Relaxed point defects in Ba4SbCl5 (Pmn21)

Each is one defect in a periodic cell, named by the atoms that it adds and removes. Nearby atoms may have rearranged, and its site needn't be the most stable one. Unless it was free, the lattice is the bulk crystal's, which may come from another functional.

One interstitial Ba atom (Ba25Cl30Sb6, charge +2), relaxed in r2SCAN:
61
Lattice="0 0 -10.1982 0 -13.9374 0 -14.3091 0 0" pbc="T T T"
Cl -2.388 -8.804 -10.16
Ba -9.539 -6.419 -10.171
Ba -2.386 -0.682 -10.055
Ba -11.927 -0.47 -10.141
Ba -7.153 -0.468 -10.139
Cl -11.816 -9.005 -10.04
Cl -7.264 -9.004 -10.045
Ba -2.388 -5.432 -9.548
Ba -9.538 -10.681 -8.274
Ba -4.759 -10.414 -8.259
Ba -0.013 -10.416 -8.257
Cl -14.275 -0.208 -8.106
Cl -4.803 -0.212 -8.106
Cl -9.543 -0.02 -8.073
Cl -11.733 -5.309 -7.995
Cl -7.345 -5.306 -7.997
Cl -4.56 -7.301 -7.738
Cl -0.214 -7.303 -7.741
Cl -9.534 -7.824 -7.354
Ba -9.541 -3.201 -7.45
Ba -14.027 -3.368 -7.3
Ba -5.051 -3.365 -7.299
Cl -2.386 -4.735 -6.636
Sb -11.979 -11.03 -5.935
Sb -7.097 -11.038 -5.936
Sb -2.386 -10.964 -5.882
Cl -2.382 -1.637 -5.889
Cl -11.835 -1.806 -5.821
Cl -7.243 -1.805 -5.825
Ba -7.205 -7.439 -5.45
Ba -11.867 -7.436 -5.449
Ba -2.384 -7.543 -5.322
Ba -4.726 -13.411 -5.134
Ba -0.042 -13.407 -5.135
Ba -9.539 -13.387 -5.032
Cl -9.543 -4.892 -4.869
Cl -14.033 -5.088 -4.605
Cl -5.047 -5.085 -4.605
Cl -9.535 -8.908 -3.45
Cl -14.255 -8.73 -3.257
Cl -4.824 -8.727 -3.257
Ba -2.387 -3.43 -3.251
Cl -12.058 -13.906 -2.953
Cl -7.021 -13.908 -2.951
Ba -11.843 -3.381 -3.017
Ba -7.24 -3.378 -3.019
Cl -2.381 -13.93 -2.859
Ba -11.885 -10.681 -2.565
Ba -7.186 -10.683 -2.566
Ba -2.385 -10.711 -2.472
Cl -11.46 -6.381 -2.397
Cl -7.621 -6.375 -2.399
Cl -2.387 -6.381 -2.338
Cl -9.536 -12.122 -0.982
Cl -14.3 -11.981 -0.829
Cl -4.776 -11.985 -0.826
Ba -13.861 -6.881 -0.828
Ba -5.223 -6.877 -0.829
Sb -9.54 -2.895 -0.618
Sb -4.719 -3.288 -0.546
Sb -0.056 -3.292 -0.547

One interstitial Ba atom (Ba25Cl30Sb6, charge +1, atomic moments summing to 0.4 μB), loosely relaxed in r2SCAN:
61
Lattice="0 0 -10.1982 0 -13.9374 0 -14.3091 0 0" pbc="T T T"
Ba -11.957 -0.49 -10.169
Ba -7.138 -0.486 -10.155
Cl -2.386 -8.82 -10.096
Ba -2.392 -0.67 -10.106
Cl -11.805 -9 -10.026
Cl -7.272 -9.007 -10.027
Ba -2.352 -5.481 -9.469
Ba -9.543 -10.678 -8.27
Ba -0.027 -10.457 -8.24
Ba -4.751 -10.439 -8.24
Cl -11.783 -5.339 -8.108
Cl -7.307 -5.322 -8.081
Cl -14.3 -0.172 -8.106
Cl -4.794 -0.192 -8.097
Cl -9.551 -0.034 -8.097
Cl -4.575 -7.387 -7.615
Cl -0.19 -7.425 -7.588
Ba -9.555 -3.237 -7.496
Cl -9.537 -7.806 -7.356
Ba -14.089 -3.372 -7.39
Ba -5.013 -3.365 -7.358
Cl -2.392 -4.768 -6.563
Sb -11.979 -11.038 -5.928
Sb -7.102 -11.044 -5.932
Cl -11.843 -1.84 -5.872
Cl -7.252 -1.84 -5.865
Cl -2.387 -1.648 -5.885
Sb -2.391 -10.989 -5.849
Ba -11.901 -7.438 -5.47
Ba -7.187 -7.44 -5.461
Ba -2.384 -7.572 -5.259
Ba -9.54 -13.414 -5.06
Ba -4.732 -13.43 -5.115
Ba -0.034 -13.437 -5.115
Cl -9.544 -4.93 -4.927
Cl -14.002 -5.069 -4.65
Cl -5.078 -5.074 -4.642
Cl -9.528 -8.898 -3.46
Cl -14.252 -8.68 -3.172
Cl -4.826 -8.696 -3.194
Ba -2.378 -3.439 -3.246
Cl -11.996 -13.886 -2.978
Cl -7.07 -13.895 -2.971
Ba -11.849 -3.384 -3.05
Ba -7.223 -3.382 -3.037
Cl -2.389 -13.871 -2.883
Ba -11.887 -10.652 -2.562
Ba -7.182 -10.666 -2.561
Ba -2.379 -10.682 -2.446
Cl -11.469 -6.379 -2.418
Cl -7.608 -6.368 -2.418
Cl -2.382 -6.37 -2.287
Cl -9.536 -12.099 -0.97
Cl -14.276 -11.973 -0.841
Cl -4.788 -11.98 -0.829
Ba -5.248 -6.789 -0.723
Ba -13.802 -6.749 -0.684
Sb -4.707 -3.231 -0.609
Sb -0.053 -3.188 -0.647
Sb -9.541 -2.904 -0.649
Ba -9.532 -6.436 -0.015

Cl in place of one Sb atom (Ba24Cl31Sb5, charge +2), relaxed in r2SCAN:
60
Lattice="0 0 -10.1982 0 -13.9374 0 -14.3091 0 0" pbc="T T T"
Ba -7.158 -0.482 -10.164
Ba -11.799 -0.415 -10.111
Ba -2.514 -0.418 -10.11
Cl -11.981 -8.994 -9.932
Cl -2.333 -8.998 -9.929
Cl -7.161 -8.861 -9.852
Cl -12.069 -5.153 -8.63
Cl -2.247 -5.159 -8.626
Ba -9.552 -10.461 -8.155
Ba -4.763 -10.46 -8.155
Cl -7.157 -5.337 -8.215
Cl -0.002 -0.475 -8.204
Ba 0.001 -10.439 -8.096
Cl -9.479 -0.096 -8.03
Cl -4.838 -0.096 -8.031
Ba -9.542 -3.44 -7.561
Ba -4.774 -3.443 -7.562
Ba -0.005 -3.522 -7.477
Cl -9.733 -7.475 -7.371
Cl -4.583 -7.476 -7.37
Cl -0.002 -7.489 -7.172
Cl -11.921 -2.006 -5.997
Cl -2.398 -2.005 -5.998
Cl -7.155 -2.001 -5.94
Sb -11.921 -11.047 -5.795
Sb -2.391 -11.049 -5.796
Sb -7.15 -10.878 -5.763
Ba -7.158 -7.321 -5.564
Ba 0.001 -13.494 -5.217
Ba -11.917 -7.512 -5.146
Ba -2.397 -7.507 -5.148
Ba -9.501 -13.411 -5.04
Ba -4.807 -13.411 -5.04
Cl -9.656 -4.989 -4.788
Cl -4.657 -4.988 -4.79
Cl -0.001 -4.881 -4.729
Ba -7.155 -3.427 -3.09
Ba -11.915 -3.322 -3.096
Ba -2.395 -3.324 -3.095
Cl -7.154 -13.79 -2.958
Cl 0 -8.717 -2.985
Cl -12.037 -0.017 -2.964
Cl -2.271 -0.015 -2.964
Cl -9.718 -8.66 -2.899
Cl -4.591 -8.661 -2.899
Ba -11.976 -10.731 -2.404
Ba -2.331 -10.728 -2.405
Ba -7.153 -10.446 -2.405
Cl -7.155 -6.404 -2.384
Cl -12.086 -6.179 -2.169
Cl -2.225 -6.179 -2.169
Cl 0.001 -2.602 -0.963
Cl -9.553 -12.023 -0.804
Cl -4.753 -12.023 -0.804
Sb -9.58 -2.919 -0.75
Cl -0.001 -12.093 -0.672
Sb -4.727 -2.908 -0.746
Ba -4.745 -6.55 -0.352
Ba -9.566 -6.546 -0.354
Ba -0.002 -6.852 -0.166

Cl in place of one Ba atom (Ba23Cl31Sb6, charge -1), loosely relaxed in r2SCAN:
60
Lattice="0 0 -10.1982 0 -13.9374 0 -14.3091 0 0" pbc="T T T"
Cl -2.287 -8.849 -10.169
Ba -14.282 -6.517 -10.169
Cl -11.753 -8.994 -10.083
Cl -7.19 -8.84 -10.142
Ba -2.305 -0.489 -10.078
Ba -11.955 -0.447 -10.066
Ba -4.688 -10.197 -8.779
Ba -9.358 -10.467 -8.424
Cl -7.158 -5.307 -8.287
Cl -4.827 -0.244 -8.183
Cl -9.376 -0.034 -8.15
Cl -12.126 -5.34 -7.997
Cl -2.082 -5.268 -7.989
Cl -14.3 -0.071 -7.81
Cl -4.654 -7.344 -7.659
Ba -9.561 -3.556 -7.651
Ba -4.712 -3.551 -7.69
Cl -9.518 -7.525 -7.547
Cl -0.008 -8.068 -7.279
Ba -14.268 -3.108 -7.336
Ba -0.036 -11.109 -6.728
Cl -7.153 -2.099 -6.067
Sb -6.537 -10.751 -5.956
Cl -11.653 -2.048 -5.962
Cl -2.606 -2.047 -5.972
Sb -11.121 -10.802 -5.7
Sb -3.546 -10.739 -5.749
Ba -7.087 -7.234 -5.631
Ba -11.848 -7.405 -5.372
Ba -2.382 -7.252 -5.384
Ba -4.809 -13.77 -5.158
Ba -9.639 -13.688 -5.119
Cl -9.541 -5.086 -4.86
Cl -4.759 -5.07 -4.864
Cl -14.296 -4.945 -4.823
Cl -0.16 -12.308 -4.036
Cl -0.094 -8.82 -3.696
Ba -7.2 -3.424 -3.153
Cl -7.224 -13.878 -3.14
Cl -9.674 -8.598 -3.016
Ba -12.027 -3.322 -3.035
Ba -2.265 -3.265 -3.048
Cl -11.728 -0.082 -2.881
Cl -2.793 -0.057 -2.859
Cl -4.715 -8.702 -2.816
Ba -7.282 -10.52 -2.653
Ba -12.176 -10.834 -2.505
Ba -2.323 -10.817 -2.516
Cl -7.172 -6.364 -2.481
Cl -12.173 -6.311 -2.275
Cl -2.153 -6.246 -2.31
Cl -5.002 -12.055 -0.98
Cl -9.503 -12.037 -0.941
Sb -9.575 -3.001 -0.767
Sb -4.762 -3.018 -0.827
Ba -4.714 -6.494 -0.596
Sb -14.293 -2.934 -0.553
Ba -9.607 -6.606 -0.523
Cl -0.116 -11.963 -0.403
Ba -7.139 -0.58 -0.101

Cl in place of one Ba atom (Ba23Cl31Sb6, charge -3), loosely relaxed in r2SCAN:
60
Lattice="0 0 -10.1982 0 -13.9374 0 -14.3091 0 0" pbc="T T T"
Ba -7.154 -0.457 -10.085
Ba -11.983 -0.373 -10.075
Ba -2.321 -0.373 -10.073
Ba -0.002 -5.739 -10.048
Cl -11.231 -9.007 -9.802
Cl -3.086 -9.005 -9.808
Cl -7.156 -8.829 -9.822
Ba 0.001 -10.458 -8.19
Cl -11.722 -5.319 -8.177
Cl -2.589 -5.32 -8.177
Cl -7.154 -5.094 -8.199
Cl -14.305 -13.76 -7.984
Ba -9.422 -10.598 -8.001
Ba -4.886 -10.599 -8.001
Cl -9.488 -0.017 -7.936
Cl -4.819 -0.015 -7.937
Ba -9.601 -3.226 -7.492
Ba -4.705 -3.225 -7.494
Cl -0.003 -7.513 -7.441
Cl -9.337 -7.624 -7.184
Cl -4.975 -7.625 -7.185
Cl -7.15 -1.904 -5.907
Sb -11.911 -10.887 -5.786
Sb -2.401 -10.898 -5.786
Cl -11.729 -1.733 -5.696
Cl -2.573 -1.73 -5.706
Sb -7.15 -10.98 -5.538
Ba -11.941 -7.268 -5.515
Ba -2.374 -7.267 -5.51
Ba -7.156 -7.416 -5.077
Ba -14.306 -13.425 -4.938
Ba -4.694 -13.351 -4.877
Ba -9.614 -13.349 -4.875
Cl 0.001 -4.928 -4.88
Cl -9.508 -4.959 -4.802
Cl -4.806 -4.956 -4.803
Cl -0.002 -8.468 -3.861
Ba -11.944 -3.487 -3.127
Ba -2.365 -3.481 -3.132
Cl -9.45 -8.546 -2.961
Cl -4.854 -8.544 -2.968
Ba -7.155 -3.262 -3.016
Cl -7.153 -13.888 -2.901
Cl -11.891 -13.383 -2.797
Cl -2.415 -13.397 -2.802
Ba -2.209 -10.151 -2.352
Ba -12.102 -10.142 -2.351
Ba -7.15 -10.548 -2.233
Cl -11.985 -6.35 -2.087
Cl -2.324 -6.343 -2.087
Cl -7.155 -6.14 -2.113
Sb -14.306 -2.531 -1.049
Cl -0.002 -12.011 -0.798
Cl -9.411 -12.024 -0.696
Cl -4.886 -12.025 -0.699
Sb -9.592 -2.839 -0.705
Sb -4.714 -2.836 -0.704
Cl -0.003 -8.722 -0.635
Ba -9.504 -6.475 -0.119
Ba -4.805 -6.471 -0.12

Cl in place of one Ba atom (Ba23Cl31Sb6, charge -2, atomic moments summing to 0.5 μB), relaxed in r2SCAN:
60
Lattice="0 0 -10.1982 0 -13.9374 0 -14.3091 0 0" pbc="T T T"
Cl -2.464 -8.883 -10.16
Cl -11.856 -8.905 -10.133
Cl -7.175 -8.822 -10.144
Ba -11.974 -0.474 -10.11
Ba -2.304 -0.478 -10.096
Ba -9.498 -10.383 -8.5
Ba -4.811 -10.33 -8.522
Cl -7.171 -5.308 -8.215
Cl -4.812 -0.187 -8.209
Cl -9.469 -0.135 -8.2
Cl -12.153 -5.314 -8.014
Cl -2.1 -5.311 -7.988
Cl -14.284 -0.137 -7.841
Cl -9.575 -7.467 -7.568
Cl -4.714 -7.408 -7.603
Ba -4.714 -3.577 -7.644
Ba -9.572 -3.53 -7.638
Cl -14.289 -8.074 -7.27
Ba -14.286 -3.136 -7.344
Ba -14.303 -11.168 -6.762
Cl -7.131 -2.064 -6.087
Sb -7.128 -10.921 -6.025
Cl -11.666 -2.007 -5.968
Cl -2.618 -2.021 -5.976
Sb -3.182 -10.723 -5.753
Sb -11.139 -10.744 -5.712
Ba -7.138 -7.344 -5.594
Ba -11.883 -7.376 -5.352
Ba -2.392 -7.36 -5.371
Ba -9.516 -13.567 -5.204
Ba -4.791 -13.562 -5.229
Cl -9.542 -5.076 -4.856
Cl -4.763 -5.086 -4.842
Cl -14.291 -4.932 -4.813
Cl -0.027 -12.356 -3.978
Cl -0.004 -8.76 -3.496
Ba -7.154 -3.399 -3.168
Cl -7.15 -13.924 -3.118
Ba -11.997 -3.283 -3.065
Ba -2.302 -3.278 -3.065
Cl -9.633 -8.614 -2.996
Cl -4.738 -8.623 -3.03
Cl -11.55 -0.073 -2.895
Cl -2.818 -0.062 -2.873
Ba -7.195 -10.534 -2.66
Ba -12.11 -10.84 -2.507
Ba -2.246 -10.831 -2.522
Cl -7.184 -6.334 -2.475
Cl -12.131 -6.243 -2.271
Cl -2.177 -6.248 -2.293
Cl -9.424 -12.025 -0.951
Cl -4.952 -11.998 -0.938
Sb -9.547 -3.018 -0.776
Sb -4.752 -3.042 -0.773
Ba -4.736 -6.578 -0.59
Sb -14.302 -2.941 -0.583
Ba -9.597 -6.57 -0.526
Cl -0.033 -11.972 -0.372
Ba -7.14 -0.573 -0.08
Ba 0.001 -6.57 0

Sb in place of one Cl atom (Ba24Cl29Sb7, charge -2), relaxed in r2SCAN:
60
Lattice="0 0 -10.1982 0 -13.9374 0 -14.3091 0 0" pbc="T T T"
Ba -7.158 -0.49 -10.188
Ba -12.037 -0.478 -10.146
Ba -2.277 -0.479 -10.149
Cl -7.159 -8.93 -9.979
Cl -11.785 -8.754 -9.834
Cl -2.528 -8.755 -9.835
Ba -9.58 -10.558 -8.205
Ba -4.735 -10.559 -8.205
Cl -7.155 -5.313 -8.159
Ba -0.002 -10.678 -8.136
Cl -11.91 -5.307 -8.087
Cl -2.402 -5.307 -8.088
Cl -9.548 -0.039 -8.131
Cl -4.764 -0.038 -8.132
Cl -0.001 -0.201 -7.78
Ba -9.526 -3.368 -7.552
Ba -4.782 -3.368 -7.552
Ba -0.001 -3.35 -7.511
Cl -0.002 -7.68 -7.397
Cl -9.492 -7.644 -7.319
Cl -4.823 -7.646 -7.318
Cl -11.842 -2.04 -5.974
Cl -2.466 -2.04 -5.974
Cl -7.152 -1.915 -6.004
Sb -7.156 -10.993 -5.874
Sb -11.877 -10.989 -5.749
Sb -2.435 -10.986 -5.749
Ba -11.936 -7.413 -5.429
Ba -2.379 -7.412 -5.431
Ba -7.157 -7.411 -5.304
Ba -9.552 -13.424 -5.126
Ba -4.76 -13.422 -5.127
Cl -9.492 -5.003 -4.832
Cl -4.825 -5.002 -4.832
Cl -0.004 -5.016 -4.835
Ba -0.003 -13.296 -4.597
Cl -0.002 -8.433 -3.286
Cl -9.389 -8.548 -3.151
Cl -4.927 -8.55 -3.153
Ba -11.883 -3.443 -3.065
Ba -2.434 -3.444 -3.066
Ba -7.16 -3.333 -3.08
Cl -7.158 -13.912 -3.014
Cl -11.643 -0.267 -3.026
Cl -2.671 -0.27 -3.027
Ba -7.157 -10.605 -2.513
Ba -11.914 -10.314 -2.371
Ba -2.398 -10.31 -2.372
Cl -2.455 -6.386 -2.251
Cl -11.861 -6.382 -2.249
Cl -7.157 -6.207 -2.196
Sb -0.002 -12.111 -1.042
Cl -9.497 -11.962 -0.909
Cl -4.814 -11.962 -0.912
Sb -0.002 -3.082 -0.705
Sb -9.507 -2.99 -0.685
Sb -4.805 -2.991 -0.684
Ba -0.003 -6.589 -0.285
Ba -9.496 -6.505 -0.216
Ba -4.818 -6.506 -0.215

Sb in place of one Ba atom (Ba23Cl30Sb7, charge +1), loosely relaxed in r2SCAN:
60
Lattice="0 0 -10.1982 0 -13.9374 0 -14.3091 0 0" pbc="T T T"
Ba -0.002 -6.379 -10.186
Ba -11.894 -0.518 -10.1
Ba -2.365 -0.525 -10.086
Cl -11.959 -9.027 -9.979
Cl -2.366 -9.035 -9.982
Cl -7.161 -8.943 -9.92
Ba -9.492 -10.556 -8.294
Ba -4.818 -10.569 -8.3
Ba -0.003 -10.579 -8.343
Cl -7.142 -5.498 -8.205
Cl -14.284 -13.92 -8.052
Cl -9.476 -13.873 -8.139
Cl -4.819 -13.897 -8.137
Cl -12.109 -5.232 -7.96
Cl -2.203 -5.226 -7.958
Ba -9.514 -3.582 -7.544
Ba -4.782 -3.553 -7.546
Cl -9.695 -7.654 -7.386
Cl -4.609 -7.671 -7.384
Ba -14.301 -3.032 -7.316
Cl -0.007 -7.779 -7.22
Cl -11.626 -1.965 -5.964
Cl -7.158 -2.032 -6.012
Cl -2.66 -1.954 -5.955
Sb -11.973 -11.035 -5.913
Sb -7.153 -10.985 -5.864
Sb -2.341 -11.048 -5.915
Ba -7.149 -7.414 -5.564
Ba -11.987 -7.286 -5.241
Ba -2.33 -7.286 -5.237
Ba -9.505 -13.569 -5.087
Ba -4.814 -13.576 -5.082
Sb -0.001 -12.184 -4.968
Cl -9.535 -5.102 -4.775
Cl -4.768 -5.093 -4.779
Cl 0.001 -4.889 -4.76
Cl -0.01 -8.672 -3.192
Cl -9.748 -8.701 -3.127
Cl -4.573 -8.7 -3.13
Ba -7.157 -3.517 -3.116
Ba -11.972 -3.274 -3.056
Ba -2.346 -3.273 -3.052
Cl -7.166 -0.053 -3.039
Cl -11.698 -13.908 -2.899
Cl -2.627 -13.908 -2.884
Ba -7.164 -10.423 -2.528
Ba -12.023 -10.737 -2.437
Ba -2.307 -10.744 -2.438
Cl -7.155 -6.531 -2.361
Cl -12.053 -6.222 -2.165
Cl -2.262 -6.22 -2.16
Cl -9.433 -11.945 -0.919
Cl -4.906 -11.948 -0.92
Cl -0.012 -12.142 -0.804
Sb -9.517 -3.056 -0.68
Sb -4.799 -3.057 -0.687
Sb 0 -2.928 -0.58
Ba -9.575 -6.622 -0.39
Ba -4.739 -6.618 -0.382
Ba -7.148 -0.527 -0.023

Sb in place of one Ba atom (Ba23Cl30Sb7, charge -1), relaxed in r2SCAN:
60
Lattice="0 0 -10.1982 0 -13.9374 0 -14.3091 0 0" pbc="T T T"
Ba -11.943 -0.547 -10.122
Ba -2.37 -0.546 -10.124
Cl -11.974 -9.007 -9.972
Cl -2.339 -9.008 -9.971
Cl -7.155 -8.955 -9.938
Ba -9.555 -10.579 -8.272
Ba -4.755 -10.581 -8.273
Ba -0.001 -10.686 -8.206
Cl -7.154 -5.477 -8.223
Cl -0.003 -0.086 -8.129
Cl -9.479 -0.012 -8.148
Cl -4.832 -0.011 -8.147
Cl -12.07 -5.259 -8.012
Cl -2.246 -5.26 -8.019
Ba -9.516 -3.529 -7.589
Ba -4.796 -3.526 -7.59
Cl -9.655 -7.661 -7.402
Cl -4.657 -7.663 -7.398
Ba -0.002 -3.09 -7.366
Cl -0.003 -7.768 -7.255
Cl -11.645 -1.991 -5.984
Cl -7.155 -2.029 -6.028
Cl -2.664 -1.993 -5.983
Sb -7.154 -10.981 -5.878
Sb -11.929 -10.921 -5.821
Sb -2.379 -10.921 -5.82
Ba -7.157 -7.42 -5.529
Ba -11.971 -7.339 -5.268
Ba -2.341 -7.34 -5.265
Ba -9.582 -13.499 -5.117
Ba -4.726 -13.5 -5.115
Sb 0.001 -12.277 -4.892
Cl -9.504 -5.109 -4.838
Cl -4.808 -5.109 -4.84
Cl -0.004 -4.926 -4.795
Cl 0.001 -8.549 -3.132
Ba -7.156 -3.473 -3.115
Ba -11.979 -3.266 -3.062
Ba -2.335 -3.269 -3.061
Cl -7.156 -0.013 -3.083
Cl -9.676 -8.695 -3.031
Cl -4.628 -8.696 -3.026
Cl -11.703 -13.927 -2.901
Cl -2.603 -13.93 -2.904
Ba -12.103 -10.721 -2.471
Ba -2.203 -10.722 -2.47
Ba -7.152 -10.492 -2.521
Cl -7.152 -6.457 -2.348
Cl -11.995 -6.211 -2.201
Cl -2.314 -6.211 -2.198
Cl -9.444 -11.973 -0.906
Cl -4.858 -11.978 -0.908
Cl -14.307 -12.143 -0.732
Sb -9.524 -3.042 -0.718
Sb -4.786 -3.043 -0.718
Sb -0.001 -2.978 -0.615
Ba -9.56 -6.618 -0.382
Ba -4.746 -6.616 -0.377
Ba -14.308 -6.452 -0.078
Ba -7.156 -0.55 -0.057

Sb in place of one Ba atom (Ba23Cl30Sb7, charge -3), loosely relaxed in r2SCAN:
60
Lattice="0 0 -10.1982 0 -13.9374 0 -14.3091 0 0" pbc="T T T"
Ba -7.156 -0.608 -10.146
Ba -12.028 -0.53 -10.062
Ba 0 -5.822 -9.997
Ba -2.27 -0.561 -10.041
Cl -11.689 -9.087 -9.86
Cl -2.618 -9.083 -9.861
Cl -7.154 -8.983 -9.921
Sb -14.255 -2.842 -8.611
Cl -0.004 -13.28 -8.187
Ba 0 -10.302 -8.233
Cl -11.598 -5.692 -8.244
Cl -2.712 -5.654 -8.237
Cl -7.172 -5.248 -8.186
Ba -9.505 -10.692 -8.128
Ba -4.802 -10.689 -8.129
Cl -9.504 -0.074 -8.044
Cl -4.813 -0.08 -8.038
Ba -9.785 -3.353 -7.602
Ba -4.594 -3.364 -7.588
Cl -0.007 -7.485 -7.277
Cl -9.374 -7.835 -7.222
Cl -4.931 -7.824 -7.229
Cl -7.177 -2.034 -6.016
Sb -11.917 -10.968 -5.83
Sb -2.391 -10.969 -5.827
Sb -7.149 -11.069 -5.714
Cl -2.675 -1.818 -5.673
Cl -11.655 -1.805 -5.65
Ba -11.915 -7.428 -5.372
Ba -2.396 -7.426 -5.364
Ba -14.306 -13.563 -5.18
Ba -7.154 -7.495 -5.222
Ba -9.592 -13.464 -4.96
Ba -4.708 -13.46 -4.959
Cl -9.502 -5.1 -4.88
Cl -4.812 -5.102 -4.869
Cl -0.001 -5.105 -4.74
Cl -0.002 -8.688 -3.376
Ba -11.867 -3.622 -3.184
Ba -2.438 -3.61 -3.184
Ba -7.155 -3.394 -3.117
Cl -9.473 -8.632 -3.031
Cl -4.825 -8.635 -3.028
Cl -7.149 -0.025 -2.957
Cl -11.959 -13.607 -2.879
Cl -2.345 -13.625 -2.87
Ba -11.932 -10.498 -2.467
Ba -2.369 -10.51 -2.463
Ba -7.149 -10.642 -2.405
Cl -7.15 -6.281 -2.197
Cl -12.005 -6.454 -2.064
Cl -2.301 -6.444 -2.064
Sb -14.306 -2.62 -1.23
Cl -14.3 -11.718 -0.914
Cl -9.462 -12.037 -0.849
Cl -4.837 -12.042 -0.845
Sb -9.564 -2.967 -0.787
Sb -4.742 -2.973 -0.778
Ba -9.505 -6.61 -0.181
Ba -4.794 -6.608 -0.181

Sb in place of one Ba atom (Ba23Cl30Sb7, charge -2, atomic moments summing to 0.4 μB), loosely relaxed in r2SCAN:
60
Lattice="0 0 -10.1982 0 -13.9374 0 -14.3091 0 0" pbc="T T T"
Ba -11.941 -0.542 -10.11
Ba -2.362 -0.531 -10.109
Cl -11.982 -8.955 -9.983
Cl -7.153 -8.935 -9.963
Cl -2.324 -8.95 -9.986
Ba -9.576 -10.577 -8.287
Ba -4.719 -10.583 -8.284
Cl -7.153 -5.465 -8.222
Cl -4.836 -0.026 -8.151
Ba -0.001 -10.766 -8.124
Cl -14.304 -0.1 -8.095
Cl -9.473 -0.03 -8.15
Cl -12.085 -5.267 -8.027
Cl -2.229 -5.267 -8.032
Ba -9.521 -3.537 -7.593
Ba -4.788 -3.535 -7.594
Cl -9.646 -7.638 -7.429
Cl -4.66 -7.644 -7.425
Ba -0.002 -3.105 -7.37
Cl -0.001 -7.798 -7.245
Cl -7.152 -2.057 -6.04
Cl -11.646 -1.997 -5.987
Cl -2.664 -1.996 -5.985
Sb -7.156 -10.979 -5.895
Sb -11.79 -10.897 -5.788
Sb -2.515 -10.906 -5.788
Ba -7.154 -7.438 -5.55
Ba -11.965 -7.367 -5.26
Ba -2.344 -7.371 -5.257
Ba -9.586 -13.455 -5.13
Ba -4.736 -13.459 -5.13
Sb 0.001 -12.185 -4.984
Cl -9.496 -5.115 -4.841
Cl -4.813 -5.116 -4.842
Cl -0.003 -4.911 -4.8
Cl -0.003 -8.524 -3.135
Ba -7.152 -3.455 -3.11
Ba -2.329 -3.253 -3.051
Cl -7.158 -0.062 -3.094
Cl -9.678 -8.685 -3
Cl -4.632 -8.689 -2.992
Ba -11.983 -3.251 -3.049
Cl -11.688 -0.021 -2.89
Cl -2.633 -0.019 -2.891
Ba -12.131 -10.737 -2.456
Ba -2.183 -10.74 -2.454
Ba -7.158 -10.503 -2.539
Cl -7.152 -6.434 -2.356
Cl -11.999 -6.194 -2.206
Cl -2.315 -6.192 -2.206
Cl -9.416 -12.012 -0.918
Cl -4.9 -11.998 -0.916
Cl 0 -12.176 -0.705
Sb -9.508 -3.045 -0.707
Sb -4.799 -3.043 -0.707
Sb -14.307 -2.957 -0.596
Ba -9.568 -6.624 -0.391
Ba -4.741 -6.627 -0.384
Ba -0.002 -6.473 -0.076
Ba -7.154 -0.549 -0.061

Ba in place of one Cl atom (Ba25Cl29Sb6, charge +1, atomic moments summing to 0.6 μB), loosely relaxed in r2SCAN:
60
Lattice="0 0 -10.1982 0 -13.9374 0 -14.3091 0 0" pbc="T T T"
Ba -11.967 -0.575 -10.158
Ba -2.348 -0.572 -10.157
Ba -14.305 -6.613 -10.055
Ba -7.157 -0.447 -10.147
Cl -7.15 -9.027 -10.03
Cl -11.943 -8.862 -9.857
Cl -2.368 -8.86 -9.862
Cl -7.155 -5.219 -8.317
Ba -9.526 -10.617 -8.228
Ba -4.784 -10.616 -8.228
Cl -11.863 -5.37 -8.248
Cl -2.446 -5.37 -8.246
Ba -0.001 -10.414 -8.061
Cl -0.004 -0.276 -8.079
Cl -9.565 -0.014 -8.109
Cl -4.748 -0.013 -8.109
Ba -9.513 -3.331 -7.571
Ba -4.798 -3.335 -7.567
Cl -9.297 -7.682 -7.471
Cl -5.01 -7.681 -7.47
Ba -0.004 -3.511 -7.325
Cl 0 -7.42 -6.84
Cl -7.155 -1.871 -5.997
Cl -11.845 -1.826 -6.045
Cl -2.471 -1.826 -6.041
Sb -7.151 -11.025 -5.855
Sb -11.913 -10.97 -5.781
Sb -2.396 -10.971 -5.78
Ba -11.491 -7.472 -5.479
Ba -2.815 -7.475 -5.477
Ba -7.154 -7.482 -5.252
Ba -14.306 -13.444 -5.108
Ba -9.534 -13.414 -5.082
Ba -4.769 -13.415 -5.083
Cl -9.338 -5.008 -4.912
Cl -4.971 -5.011 -4.908
Ba 0.001 -5.588 -3.458
Ba -11.586 -3.189 -3.166
Ba -2.721 -3.19 -3.163
Cl -9.472 -8.715 -3.091
Cl -4.83 -8.716 -3.089
Ba -7.154 -3.341 -3.102
Cl -11.963 -13.851 -2.97
Cl -7.151 -13.901 -2.99
Cl -2.342 -13.852 -2.969
Cl 0.001 -8.585 -2.677
Ba -7.151 -10.689 -2.48
Ba -11.924 -10.568 -2.397
Ba -2.378 -10.572 -2.397
Cl -11.655 -6.279 -2.364
Cl -2.654 -6.278 -2.37
Cl -7.153 -6.27 -2.251
Cl -9.574 -12.047 -0.902
Cl -4.726 -12.049 -0.9
Sb 0.001 -3.205 -0.936
Cl -14.305 -11.988 -0.723
Sb -9.483 -2.903 -0.697
Sb -4.823 -2.901 -0.694
Ba -9.446 -6.496 -0.235
Ba -4.856 -6.5 -0.237
